Relaxed structures from a DFT study of a regular Si atom (as a self-trapping site) near the interface of HfO2/SiO2 on Si0.75Ge0.25(001) strained to Si

They can include metastable forms and reference structures, such as a clean host or a free molecule. Learned potentials proposed many of the starting structures, and made any amorphous part.

A periodic cell (Ge22H4Hf33O130Si100, charge -1, net moment 1 μB), relaxed in r2SCAN:
289
Lattice="10.8885 0 0 0 10.8885 0 1.0626 -0.3853 38.1647" pbc="T T T"
O 2.84 2.77 0.069
O 8.31 8.135 0.119
Si 4.046 3.867 0.235
Si 9.473 9.273 0.214
Si 1.595 1.752 0.339
Si 1.998 7.064 0.308
Si 4.069 9.392 0.296
Si 7.204 6.984 0.415
Si 7.499 1.805 0.505
Si 9.138 3.57 0.503
Si 0.241 8.142 1.51
Ge 2.824 0.06 1.553
Si 8.511 0.054 1.646
Si 5.672 2.778 1.618
Si 3.068 5.511 1.648
Ge 5.587 8.183 1.643
Ge 8.299 5.392 1.745
Ge 0.067 2.756 1.775
Si 4.292 1.379 2.95
Ge 1.557 4.215 3.01
Si 9.807 6.791 2.973
Si 1.517 9.524 2.982
Ge 7.019 9.616 2.985
Si 6.91 4.094 3.146
Si 4.334 6.808 3.123
Si 9.766 1.293 3.185
Si 5.609 0.046 4.381
Ge 2.931 2.736 4.368
Si 8.344 2.714 4.428
Si 0.198 5.511 4.443
Si 2.91 8.203 4.375
Ge 8.403 8.158 4.359
Si 0.258 -0.044 4.475
Si 5.646 5.477 4.521
Si 1.585 1.366 5.812
Si 6.973 1.372 5.76
Si 4.257 4.108 5.793
Si 9.73 4.098 5.785
Si 7.037 6.829 5.833
Si 1.564 6.858 5.763
Si 9.743 9.521 5.783
Si 4.282 9.553 5.776
Ge 8.354 0.005 7.136
Ge 5.609 2.719 7.147
Si 2.964 0.046 7.167
Si 0.204 2.733 7.156
Ge 2.903 5.484 7.162
Si 8.408 5.476 7.17
Ge 11.067 8.15 7.175
Si 5.653 8.195 7.163
Si 9.736 1.37 8.525
Si 1.538 4.106 8.547
Ge 6.997 4.124 8.542
Si 4.316 6.819 8.545
Ge 1.569 9.571 8.547
Si 4.292 1.371 8.589
Si 9.722 6.798 8.601
Si 7.004 9.537 8.56
Si 5.688 0.028 9.926
Si 11.032 0.006 9.905
Ge 8.357 2.697 9.943
Si 2.947 2.796 9.893
Si 11.092 5.447 9.943
Si 5.628 5.472 9.939
Si 8.36 8.186 9.935
Ge 2.964 8.171 9.952
Si 1.55 1.398 11.126
Si 9.7 4.113 11.28
Si 1.558 6.803 11.324
Si 6.983 6.831 11.282
Si 9.693 9.547 11.347
Si 4.374 9.559 11.285
Si 6.999 1.338 11.392
Si 4.308 4.115 11.353
Ge 2.956 0.105 12.496
Ge 11.053 2.657 12.537
Si 5.657 2.728 12.75
Si 2.975 5.532 12.696
Ge 8.332 5.474 12.681
Ge 5.679 8.187 12.742
Si 11.091 8.18 12.67
Si 8.336 -0.025 12.79
Ge 1.561 4.069 13.879
Si 1.641 9.595 13.867
Si 4.284 1.328 14.066
Si 9.767 1.317 14.061
Si 6.982 4.1 14.149
Si 9.741 6.845 14.069
Si 4.233 6.908 14.182
Ge 7.033 9.52 14.343
Si 2.638 2.497 15.221
Si 10.913 5.207 15.222
Si 0.544 0.174 15.29
Si 8.709 2.969 15.309
Si 3.255 8.768 15.341
Si 5.839 5.753 15.436
Si 5.049 10.414 15.387
Si 8.25 7.828 15.616
O 1.567 1.372 15.746
O 9.814 4.099 15.806
O 7.06 6.745 15.891
H 0.789 5.818 16.332
O 3.068 3.291 16.576
O 8.166 2.199 16.654
O 11.183 10.245 16.704
H 5.287 -0.044 16.797
O 2.47 8.645 16.82
O 5.124 5.392 16.865
O 8.895 8.065 17.122
Si 1.271 9.359 17.669
Si 2.595 3.37 18.116
O 6.47 3.534 18.078
Si 7.86 2.706 18.154
O 1.069 3.963 18.236
O 10.034 5.901 18.171
Si 5.312 4.645 18.271
Si 9.786 7.493 18.355
O 11.216 8.247 18.38
O 9.226 3.456 18.658
O 2.685 1.897 18.753
O 3.823 4.215 18.792
Si 10.503 4.477 18.804
O 1.954 10.257 18.837
O 7.467 1.48 19.112
O 5.94 5.574 19.449
Si 2.062 0.747 19.681
O 9.005 7.732 19.793
O 0.561 1.268 20.052
O 6.665 10.061 20.139
Si 7.532 0.536 20.406
O 10.726 4.717 20.381
O 9.125 0.239 20.61
O 2.92 0.56 21.036
Si 6.381 5.178 20.958
Si 10.387 1.021 21.217
O 7.825 4.522 21.236
Si 9.194 7.979 21.385
Hf 5.995 8.786 21.464
O 5.279 4.146 21.593
O 6.376 6.647 21.671
O 7.069 1.206 21.795
O 3.246 5.745 21.828
O 10.36 8.942 21.757
Hf 9.713 4.452 21.984
O 4.143 8.218 22.041
O 10.026 2.404 22.062
O 9.318 6.568 22.24
O 7.851 8.557 22.212
O 2.845 3.13 22.325
O 1.544 7.684 22.314
Si 3.885 4.352 22.351
O 11.043 0.27 22.499
Si 3.009 7.173 22.532
O 5.399 10.258 22.731
Hf 3.142 1.023 22.946
O 11.285 4.801 23.306
Hf 0.69 9.223 23.288
O 2.582 9.943 23.447
Hf 7.575 6.623 23.49
Hf 6.58 0.838 23.686
O 4.904 1.944 23.731
O 1.584 1.803 23.895
O 3.837 4.583 24.011
O 6.461 4.995 23.98
Hf 10.43 1.529 24.118
O 8.852 4.853 24.112
O 8.404 1.971 24.163
O 3.341 7.194 24.207
O 5.875 7.602 24.201
Hf 1.84 3.815 24.334
Hf 4.435 9.184 24.285
O 11.455 7.818 24.822
Hf 10.423 6.021 24.891
O 8.722 7.442 24.945
O 10.632 10.591 24.896
Hf 5.033 5.912 25.145
O 6.212 10.137 25.051
O 3.71 0.325 25.212
Hf 7.493 3.594 25.171
O 10.991 3.062 25.419
O 1.373 5.47 25.625
O 6.573 1.662 25.699
Hf 4.529 2.187 25.864
O 2.705 3.004 26.065
O 5.579 4.002 26.095
Hf 2.149 7.306 26.172
O 3.709 8.759 26.189
O 6.692 6.264 26.482
O 3.752 6.012 26.669
O 8.593 9.763 26.681
O 9.785 5.987 26.767
Hf 6.801 -0.252 26.915
Hf 8.291 7.581 26.941
O 1.449 0.765 27.012
O 1.274 9.11 27.029
Hf 10.512 10.408 26.951
O 7.989 3.748 27.063
Hf 3.017 10.465 27.061
O 9.918 1.442 27.194
Hf 0.933 2.704 27.317
O 4.693 0.883 27.507
O 6.492 8.803 27.717
Hf 6.503 4.907 28.05
O 1.936 6.893 28.231
O 9.967 7.94 28.176
O 7.261 1.126 28.348
O 10.382 3.905 28.359
Hf 8.869 2.486 28.535
O 2.231 3.783 28.481
O 4.893 3.676 28.628
Hf 3.375 5.46 28.656
O 8.017 6.164 28.706
Hf 9.949 5.846 28.907
O 5.218 6.384 29.006
O 2.762 9.711 29.027
O 10.612 10.325 29.035
Hf 0.827 8.503 29.138
Hf 5.589 1.875 29.354
O 0.916 1.859 29.508
Hf 5.759 8.321 29.547
O 7.292 3.462 29.559
O 5.404 10.477 29.815
O 3.72 1.499 30.047
O 11.059 6.928 30.271
O 9.27 1.871 30.43
Hf 2.349 2.961 30.36
O 2.894 5.105 30.541
O 7.375 8.196 30.526
Hf 10.892 0.481 30.745
Hf 3.601 10.354 30.677
O 9.531 4.656 30.893
O 4.396 8.463 31.046
O 0.908 9.351 31.048
O 5.842 2.498 31.392
Hf 7.92 3.234 31.552
O 1.94 0.847 31.757
O 1.045 3.676 31.812
Si 10.566 4.492 32.114
Si 7.702 8.394 32.096
O 3.494 3.37 32.227
O 7.065 4.921 32.227
Hf 11.156 7.86 32.306
O 9.871 0.087 32.435
O 2.383 7.202 32.418
O 9.163 7.831 32.359
O 7.455 9.942 32.468
Hf 2.503 5.173 32.621
Si 4.826 2.592 32.672
O 7.794 1.695 32.781
O 11.225 5.803 32.779
O 6.49 7.581 32.911
O 3.202 9.827 32.856
O 4.255 1.105 33.032
Si 8.398 0.237 33.082
Si 2.741 0.467 33.147
O 4.715 5.934 33.093
Hf 4.044 7.941 33.121
O 9.743 3.576 33.211
Si 6.365 5.927 33.246
O 5.433 3.31 34.004
O 11.182 8.716 34.092
O 1.915 0.773 34.462
O 2.434 5.182 34.58
O 8.25 0.054 34.703
O 7.173 5.829 34.659
Si 9.966 3.423 34.878
O 3.405 7.594 34.972
O 11.496 2.875 35.203
O 8.774 2.493 35.407
O 9.624 4.904 35.411
O 9.246 7.458 35.39
O 3.476 2.535 35.471
Si 5.104 2.789 35.536
Si 10.744 8.129 35.527
Si 1.945 1.953 35.589
Si 8.476 6.05 35.621
Si 2.429 6.432 35.606
Si 7.793 1.227 35.721
O 6.18 1.553 35.66
O 11.806 6.958 35.866
O 5.439 3.783 36.784
O 10.81 9.199 36.774
O 1.852 1.263 37.047
O 2.835 5.863 37.073
O 7.864 5.974 37.119
O 8.116 0.765 37.221
H 10.688 3.616 37.342
H 5.783 9.581 37.252
O 4.017 7.91 37.972

A periodic cell (Ge22H4Hf33O130Si100), relaxed in r2SCAN:
289
Lattice="10.8885 0 0 0 10.8885 0 1.0626 -0.3853 38.1647" pbc="T T T"
O 2.882 2.788 0.072
O 8.296 8.123 0.146
Si 9.456 9.263 0.209
Si 1.625 1.778 0.328
Si 4.067 3.9 0.268
Si 1.984 7.066 0.282
Si 4.064 9.395 0.276
Si 7.191 6.97 0.419
Si 7.476 1.809 0.462
Si 9.133 3.572 0.472
Ge 2.832 0.069 1.541
Si 0.235 8.143 1.5
Si 8.492 0.059 1.618
Si 5.685 2.787 1.631
Ge 5.575 8.184 1.633
Ge 0.065 2.761 1.75
Ge 8.302 5.384 1.742
Si 3.05 5.53 1.653
Si 4.29 1.386 2.945
Ge 1.543 4.218 3.001
Si 9.802 6.796 2.965
Si 1.512 9.533 2.965
Ge 7.008 9.622 2.967
Si 4.323 6.821 3.121
Si 9.754 1.3 3.157
Si 6.919 4.1 3.153
Ge 8.392 8.168 4.346
Si 5.607 0.049 4.378
Ge 2.921 2.745 4.36
Si 8.345 2.716 4.433
Si 0.192 5.516 4.441
Si 2.9 8.215 4.375
Si 0.244 -0.037 4.461
Si 5.64 5.482 4.519
Si 1.574 1.374 5.801
Si 6.971 1.373 5.758
Si 4.248 4.113 5.788
Si 9.727 4.102 5.786
Si 7.032 6.841 5.826
Si 1.558 6.862 5.759
Si 9.732 9.527 5.772
Si 4.276 9.559 5.773
Ge 8.348 0.007 7.141
Ge 5.603 2.724 7.146
Si 2.953 0.051 7.167
Si 0.201 2.738 7.163
Ge 2.897 5.489 7.165
Si 8.399 5.48 7.173
Si 5.647 8.203 7.169
Ge 11.058 8.155 7.172
Si 9.727 1.376 8.53
Ge 6.989 4.127 8.544
Si 4.307 6.826 8.55
Ge 1.559 9.574 8.545
Si 4.282 1.378 8.588
Si 1.534 4.111 8.553
Si 9.713 6.806 8.602
Si 6.999 9.541 8.566
Si 5.679 0.034 9.936
Si 11.026 0.007 9.916
Si 2.938 2.799 9.906
Si 5.621 5.474 9.95
Si 8.349 8.188 9.949
Ge 8.347 2.705 9.953
Si 11.084 5.452 9.953
Ge 2.95 8.181 9.959
Si 1.542 1.401 11.139
Si 9.69 4.117 11.291
Si 1.55 6.81 11.331
Si 6.974 6.832 11.296
Si 4.361 9.566 11.293
Si 6.989 1.347 11.401
Si 4.298 4.118 11.364
Si 9.684 9.547 11.358
Ge 2.946 0.109 12.515
Ge 11.044 2.662 12.554
Si 2.963 5.536 12.71
Ge 8.32 5.475 12.703
Si 11.083 8.181 12.688
Si 8.323 -0.022 12.804
Si 5.649 2.733 12.769
Ge 5.669 8.194 12.755
Ge 1.551 4.074 13.896
Si 1.633 9.596 13.882
Si 4.275 1.331 14.084
Si 9.755 1.319 14.074
Si 9.731 6.848 14.086
Si 6.971 4.101 14.172
Si 4.223 6.912 14.193
Ge 7.022 9.524 14.357
Si 2.628 2.501 15.241
Si 10.905 5.21 15.244
Si 0.531 0.174 15.308
Si 8.697 2.964 15.335
Si 3.244 8.769 15.363
Si 5.041 10.418 15.41
Si 5.824 5.757 15.456
Si 8.24 7.832 15.635
O 1.555 1.373 15.749
O 9.803 4.099 15.81
O 7.048 6.75 15.894
H 0.785 5.821 16.348
O 3.057 3.297 16.588
O 8.165 2.184 16.672
O 11.172 10.242 16.713
H 5.28 -0.037 16.817
O 2.457 8.646 16.831
O 5.097 5.409 16.875
O 8.886 8.07 17.13
Si 1.258 9.359 17.689
O 6.461 3.548 18.042
Si 2.582 3.374 18.133
Si 7.844 2.711 18.17
O 1.056 3.967 18.235
O 10.02 5.902 18.167
Si 5.301 4.649 18.279
Si 9.773 7.491 18.37
O 11.204 8.244 18.387
O 9.213 3.461 18.66
O 2.671 1.897 18.758
O 3.815 4.216 18.8
Si 10.491 4.481 18.815
O 1.945 10.262 18.843
O 7.428 1.504 19.137
O 5.942 5.572 19.447
Si 2.052 0.75 19.696
O 8.988 7.732 19.797
O 11.439 1.27 20.061
O 6.649 10.069 20.15
Si 7.512 0.545 20.425
O 10.721 4.725 20.385
O 9.109 0.257 20.605
O 2.914 0.558 21.044
Si 6.38 5.183 20.962
Si 10.372 1.027 21.226
O 7.823 4.522 21.231
Si 9.184 7.984 21.392
Hf 5.986 8.792 21.479
O 5.273 4.15 21.586
O 6.377 6.654 21.666
O 10.356 8.947 21.744
O 7.056 1.204 21.82
O 3.236 5.746 21.816
Hf 9.707 4.454 21.992
O 4.133 8.219 22.028
O 10.017 2.411 22.07
O 9.311 6.572 22.241
O 7.846 8.565 22.222
O 2.847 3.127 22.324
Si 3.878 4.356 22.344
O 1.535 7.688 22.305
O 11.023 0.271 22.505
Si 2.999 7.175 22.522
O 5.378 10.264 22.748
Hf 3.141 1.022 22.954
O 11.285 4.804 23.304
Hf 0.68 9.223 23.285
Hf 7.571 6.626 23.494
O 2.573 9.942 23.452
Hf 6.567 0.828 23.711
O 4.894 1.943 23.755
O 1.58 1.802 23.892
O 3.829 4.595 24.001
O 6.457 4.996 23.965
Hf 10.426 1.523 24.133
O 8.849 4.846 24.106
O 8.398 1.959 24.17
O 3.332 7.201 24.199
O 5.866 7.603 24.194
Hf 1.84 3.817 24.329
Hf 4.419 9.18 24.292
O 11.448 7.811 24.814
Hf 10.418 6.014 24.893
O 8.722 7.433 24.948
O 10.635 10.582 24.898
Hf 5.029 5.91 25.135
O 6.198 10.122 25.069
O 3.698 0.323 25.225
Hf 7.485 3.588 25.156
O 10.997 3.068 25.419
O 1.372 5.466 25.623
O 6.567 1.65 25.712
Hf 4.535 2.173 25.897
O 2.711 3 26.056
O 5.575 3.997 26.079
Hf 2.137 7.305 26.165
O 3.704 8.755 26.197
O 6.695 6.243 26.467
O 3.743 6.018 26.654
O 8.589 9.753 26.668
O 9.793 5.976 26.772
Hf 8.283 7.566 26.945
Hf 6.792 10.586 26.94
O 1.446 0.763 27.014
O 7.997 3.733 27.042
O 1.263 9.101 27.025
Hf 10.505 10.393 26.954
Hf 2.999 10.451 27.073
O 9.926 1.436 27.164
Hf 0.94 2.701 27.31
O 4.685 0.848 27.522
O 6.53 8.755 27.75
Hf 6.498 4.88 28.033
O 1.914 6.887 28.23
O 9.956 7.939 28.177
O 7.269 1.092 28.34
O 10.385 3.885 28.365
Hf 8.869 2.463 28.498
O 2.244 3.77 28.478
O 4.906 3.602 28.584
Hf 3.354 5.467 28.632
O 8.013 6.146 28.697
Hf 9.945 5.838 28.904
O 5.219 6.321 28.981
O 2.707 9.724 29.033
O 10.613 10.333 29.035
Hf 11.693 8.505 29.155
Hf 5.602 1.842 29.35
O 0.957 1.85 29.543
O 7.299 3.44 29.537
Hf 5.766 8.243 29.588
O 5.406 10.414 29.802
O 3.76 1.484 30.088
O 11.023 6.935 30.287
O 9.277 1.84 30.399
Hf 2.39 2.968 30.365
O 2.916 5.117 30.522
O 7.276 8.035 30.683
Hf 3.614 10.301 30.671
Hf 10.936 0.483 30.765
O 9.537 4.649 30.896
O 4.324 8.389 30.99
O 11.748 9.363 31.073
O 5.882 2.473 31.398
Hf 7.987 3.2 31.501
O 2.038 0.834 31.791
O 1.075 3.715 31.787
Si 10.588 4.501 32.107
O 3.541 3.432 32.22
Si 7.592 8.46 32.231
O 7.625 10.089 32.245
O 7.055 4.792 32.288
Hf 11.085 7.871 32.33
O 10.002 0.269 32.533
O 2.394 7.256 32.464
O 9.085 7.884 32.476
Si 4.853 2.643 32.632
Hf 2.49 5.28 32.588
O 7.833 1.769 32.835
O 11.205 5.822 32.785
O 3.393 9.884 32.869
Si 8.473 0.305 33.055
O 4.721 5.89 33.094
O 6.293 8.044 33.132
Si 2.855 0.492 33.176
O 4.336 1.235 33.212
O 9.794 3.569 33.205
Hf 4.226 7.966 33.161
Si 6.148 5.234 33.504
O 5.485 3.577 33.994
O 11.147 8.738 34.111
O 2.005 0.791 34.483
O 2.444 5.183 34.562
O 8.216 0.041 34.665
O 7.095 5.721 34.72
Si 10.01 3.418 34.856
O 3.475 7.576 34.987
O 11.546 2.904 35.2
O 8.856 2.452 35.409
O 9.605 4.879 35.407
O 9.225 7.416 35.408
O 6.21 1.676 35.54
O 3.522 2.635 35.458
Si 10.723 8.11 35.522
Si 1.996 1.998 35.569
Si 5.125 2.883 35.565
Si 8.451 6.012 35.625
Si 2.45 6.444 35.573
Si 7.805 1.239 35.663
O 11.823 6.971 35.854
O 5.478 3.845 36.818
O 10.775 9.182 36.776
O 1.911 1.314 37.032
O 2.834 5.861 37.056
O 7.854 5.947 37.133
O 8.022 0.793 37.193
H 5.781 9.579 37.234
H 10.696 3.643 37.326
O 4.002 7.921 37.976

A periodic cell (Ge22H4Hf33O130Si100), relaxed in r2SCAN:
289
Lattice="10.8885 0 0 0 10.8885 0 1.0626 -0.3853 38.1647" pbc="T T T"
O 2.891 2.76 0.09
Si 4.081 3.876 0.215
O 8.388 8.175 0.175
Si 9.544 9.327 0.236
Si 1.659 1.725 0.341
Si 2.035 7.062 0.28
Si 4.123 9.381 0.28
Si 7.55 1.838 0.536
Si 9.212 3.581 0.531
Si 7.317 6.99 0.481
Si 0.305 8.161 1.512
Ge 2.899 0.052 1.561
Si 5.718 2.811 1.628
Si 3.105 5.515 1.637
Ge 5.641 8.179 1.637
Si 8.556 0.077 1.671
Ge 0.133 2.738 1.783
Ge 8.398 5.398 1.804
Si 4.35 1.39 2.953
Ge 1.608 4.214 3.007
Si 9.888 6.818 3.001
Si 1.58 9.531 2.989
Ge 7.062 9.621 2.986
Si 4.378 6.808 3.113
Si 9.817 1.304 3.206
Si 6.965 4.107 3.164
Si 5.661 0.052 4.39
Ge 2.979 2.743 4.371
Si 2.963 8.203 4.384
Ge 8.449 8.173 4.367
Si 0.308 -0.042 4.489
Si 8.392 2.723 4.452
Si 0.265 5.513 4.458
Si 5.691 5.486 4.531
Si 1.631 1.378 5.817
Si 7.022 1.373 5.773
Si 4.302 4.112 5.8
Si 9.778 4.11 5.796
Si 7.082 6.844 5.838
Si 1.622 6.859 5.777
Si 9.786 9.528 5.794
Si 4.329 9.558 5.782
Si 3.004 0.049 7.179
Ge 8.399 0.01 7.155
Si 0.248 2.74 7.173
Ge 5.652 2.723 7.158
Ge 2.952 5.485 7.182
Si 8.446 5.482 7.185
Ge 0.222 8.15 7.184
Si 5.697 8.205 7.181
Si 9.773 1.38 8.542
Si 4.328 1.379 8.598
Si 1.579 4.112 8.562
Ge 7.033 4.128 8.553
Si 4.355 6.829 8.562
Si 9.758 6.807 8.613
Si 7.045 9.545 8.577
Ge 1.604 9.575 8.555
Si 5.721 0.035 9.945
Si 11.069 0.007 9.925
Si 2.979 2.797 9.914
Ge 8.387 2.706 9.962
Si 5.665 5.474 9.96
Si 11.125 5.451 9.961
Ge 2.992 8.18 9.968
Si 8.392 8.189 9.956
Si 1.582 1.402 11.147
Si 9.728 4.119 11.296
Si 1.586 6.811 11.337
Si 7.015 6.836 11.302
Si 4.4 9.57 11.298
Si 7.027 1.349 11.408
Si 4.336 4.118 11.37
Si 9.723 9.549 11.366
Ge 2.984 0.11 12.523
Ge 11.077 2.661 12.557
Si 2.996 5.534 12.713
Ge 8.358 5.478 12.706
Si 11.117 8.179 12.694
Si 8.356 -0.022 12.809
Si 5.682 2.732 12.776
Ge 5.702 8.195 12.756
Ge 1.578 4.075 13.897
Si 1.665 9.598 13.883
Si 4.307 1.334 14.096
Si 9.783 1.323 14.076
Si 9.762 6.85 14.095
Si 7.002 4.107 14.17
Si 4.251 6.917 14.19
Ge 7.047 9.527 14.359
Si 2.649 2.5 15.241
Si 0.556 0.172 15.304
Si 8.722 2.97 15.332
Si 10.934 5.21 15.251
Si 3.268 8.768 15.367
Si 5.067 10.416 15.42
Si 5.847 5.76 15.451
Si 8.258 7.834 15.631
O 1.582 1.367 15.753
O 9.833 4.096 15.818
O 7.071 6.748 15.9
H 0.816 5.817 16.358
O 3.059 3.305 16.59
O 8.167 2.194 16.662
O 11.186 10.232 16.703
H 5.312 -0.045 16.828
O 2.471 8.635 16.832
O 5.102 5.409 16.861
O 8.898 8.086 17.127
Si 1.268 9.35 17.681
O 6.452 3.548 18.042
Si 2.575 3.38 18.13
Si 7.836 2.713 18.159
O 1.048 3.969 18.239
O 10.015 5.905 18.155
Si 5.293 4.653 18.267
Si 9.775 7.495 18.364
O 11.212 8.241 18.388
O 9.201 3.464 18.66
O 2.664 1.903 18.754
O 3.807 4.226 18.796
Si 10.48 4.485 18.807
O 1.951 10.26 18.832
O 7.418 1.495 19.113
O 5.925 5.581 19.436
Si 2.037 0.751 19.679
O 8.98 7.731 19.787
O 11.418 1.262 20.032
O 6.62 10.065 20.127
Si 7.492 0.537 20.398
O 10.697 4.735 20.379
O 9.088 0.244 20.584
O 2.892 0.561 21.032
Si 6.344 5.184 20.952
Si 10.351 1.022 21.197
O 7.785 4.524 21.228
Si 9.15 7.982 21.383
Hf 5.948 8.796 21.459
O 5.238 4.151 21.575
O 6.331 6.652 21.664
O 10.315 8.947 21.75
O 7.034 1.199 21.791
O 3.204 5.752 21.811
O 9.987 2.407 22.039
Hf 9.671 4.454 21.975
O 4.099 8.222 22.034
O 9.27 6.57 22.232
O 7.804 8.562 22.201
O 2.808 3.136 22.312
Si 3.845 4.36 22.335
O 1.499 7.687 22.305
O 11.004 0.271 22.478
Si 2.964 7.177 22.523
O 5.347 10.265 22.728
Hf 3.1 1.02 22.939
O 11.241 4.815 23.287
Hf 11.533 9.226 23.279
O 2.539 9.944 23.44
Hf 7.525 6.621 23.48
Hf 6.536 0.838 23.68
O 4.857 1.942 23.729
O 1.538 1.805 23.867
O 3.795 4.596 23.993
O 6.415 4.994 23.974
Hf 10.385 1.53 24.097
O 8.36 1.977 24.146
O 8.807 4.854 24.097
O 3.294 7.2 24.2
O 5.828 7.602 24.2
Hf 1.797 3.82 24.303
Hf 4.387 9.185 24.283
O 11.408 7.819 24.814
Hf 10.379 6.02 24.875
O 8.682 7.449 24.921
O 10.582 10.589 24.87
O 6.169 10.14 25.042
Hf 4.983 5.912 25.14
O 3.666 0.318 25.21
Hf 7.454 3.597 25.161
O 10.951 3.067 25.386
O 1.324 5.468 25.612
O 6.536 1.662 25.689
Hf 4.491 2.18 25.858
O 2.672 2.994 26.008
O 5.535 3.998 26.091
Hf 2.092 7.306 26.168
O 3.659 8.761 26.19
O 6.653 6.256 26.469
O 3.694 6.02 26.662
O 8.543 9.773 26.659
O 9.721 5.982 26.75
Hf 6.757 -0.244 26.907
Hf 8.244 7.587 26.905
Hf 10.466 10.412 26.925
O 1.406 0.761 26.969
O 1.226 9.11 27.022
O 7.955 3.75 27.052
Hf 2.964 10.458 27.068
O 9.875 1.446 27.156
Hf 0.9 2.701 27.282
O 4.649 0.88 27.494
O 6.454 8.788 27.68
Hf 6.461 4.901 28.038
O 9.91 7.945 28.139
O 1.838 6.871 28.228
O 7.226 1.14 28.324
O 10.357 3.906 28.332
O 2.243 3.722 28.415
Hf 8.847 2.483 28.517
O 4.863 3.67 28.62
Hf 3.305 5.446 28.64
O 7.959 6.188 28.715
Hf 9.892 5.839 28.881
O 5.168 6.363 28.989
O 2.672 9.725 29.043
O 10.561 10.336 29.003
Hf 11.628 8.513 29.13
Hf 5.559 1.89 29.344
O 0.869 1.84 29.466
O 7.269 3.47 29.539
Hf 5.775 8.281 29.51
O 5.411 10.443 29.764
O 3.71 1.486 30.029
Hf 2.297 2.941 30.338
O 10.89 6.967 30.292
O 9.21 1.845 30.419
O 2.656 5.082 30.464
O 7.409 8.314 30.543
Hf 10.882 0.482 30.733
Hf 3.618 10.338 30.651
O 9.523 4.574 30.874
O 4.389 8.419 30.949
O 11.622 9.337 31.047
O 5.832 2.539 31.379
Hf 7.9 3.204 31.522
O 1.935 0.798 31.729
O 0.982 3.545 31.803
Si 10.553 4.406 32.103
Si 7.566 8.449 32.119
O 3.444 3.346 32.163
O 7.247 4.985 32.235
Hf 11.182 7.788 32.303
O 2.193 7.301 32.442
O 9.913 0.172 32.471
Si 4.788 2.62 32.647
Hf 2.5 5.191 32.585
O 4.32 5.911 32.646
O 8.713 7.34 32.6
O 7.564 9.943 32.598
O 11.134 5.759 32.739
O 7.771 1.708 32.811
O 3.251 9.792 32.755
O 6.392 7.559 32.932
O 4.261 1.11 32.995
Hf 4.1 7.774 33.016
Si 2.773 0.408 33.105
Si 7.468 6.248 33.139
Si 8.47 0.311 33.151
O 9.751 3.569 33.278
O 5.4 3.333 33.975
O 10.99 8.778 34.022
O 1.995 0.671 34.466
O 2.357 5.173 34.57
O 7.636 5.858 34.668
O 8.36 0.139 34.767
Si 10.078 3.406 34.916
O 3.626 7.473 34.928
O 11.558 2.753 35.216
O 3.517 2.489 35.485
O 8.813 2.594 35.496
Si 5.13 2.811 35.505
O 9.955 4.897 35.532
Si 10.862 8.258 35.543
Si 2.014 1.857 35.585
Si 2.544 6.426 35.562
O 9.436 7.476 35.596
O 6.239 1.606 35.654
Si 7.846 1.307 35.763
Si 8.807 6.02 35.781
O 1.147 7.205 35.82
O 5.449 3.804 36.769
O 10.892 9.311 36.81
O 1.93 1.184 37.058
O 2.864 5.849 37.059
O 8.061 5.883 37.205
H 5.84 9.576 37.243
O 8.141 0.814 37.261
H 10.792 3.614 37.382
O 4.066 7.906 37.962
